Computed properties of LaZn3PAs2 (P-6m2)

This crystal was modelled from YZn3PAs2 (P-6m2; itself a randomly generated crystal) by replacing Y by La.

Method
We optimised the atoms and lattice with plane-wave LDA in VASP, keeping the symmetry. For comparison we relaxed it with the machine-learned potential PET-MAD-S 1.6.

Computing times, on virtual CPUs of a shared server
Method | k-points | One run
LDA (VASP) | 11×11×4 | 3.3 min on 1 CPU
PET-MAD-S 1.6 | n/a | under 1 s on 1 CPU
One run is the wall time to compute the 7-atom cell from scratch, at fixed geometry with those k-points, plus any analysis of its bands, orbitals and charges, which differs between methods.

A machine-learned potential finds that this structure, once disturbed, distorts and gains at least 105 meV per atom. The density of states is a broadened average over interpolated bands, and can be 20% or more from the value at the Fermi level itself. The orbitals' densities at the program's own Fermi level add up to more than the LDA density of states. Two such values in three are over 10% too low, and some by half. The formation energy's elemental references include orthorhombic P.

Properties
Property | Method and value
Formation energy (eV/atom) | LDA gives −0.222, PET-MAD-S 1.6 gives −0.463
Volume per atom (Å³) | LDA gives 26.74, PET-MAD-S 1.6 gives 27.96
Density of states at E_F (states/eV per atom) | LDA gives 0.03

It has no band gap in LDA.

Stability
At 0 K, PET-MAD-S 1.6 finds almost no stiffness against one strain.

Structure
The crystal is hexagonal (P-6m2). Its primitive cell in POSCAR format:
LaZn3PAs2
1.0
0 -3.9411 2.2754
0 3.9411 2.2754
-10.4367 0 0
P Zn As La
1 3 2 1
Direct
0 0 0
0 0 0.2323
0.6667 0.3333 0.5
0 0 0.7677
0.6667 0.3333 0.7177
0.6667 0.3333 0.2823
0.6667 0.3333 0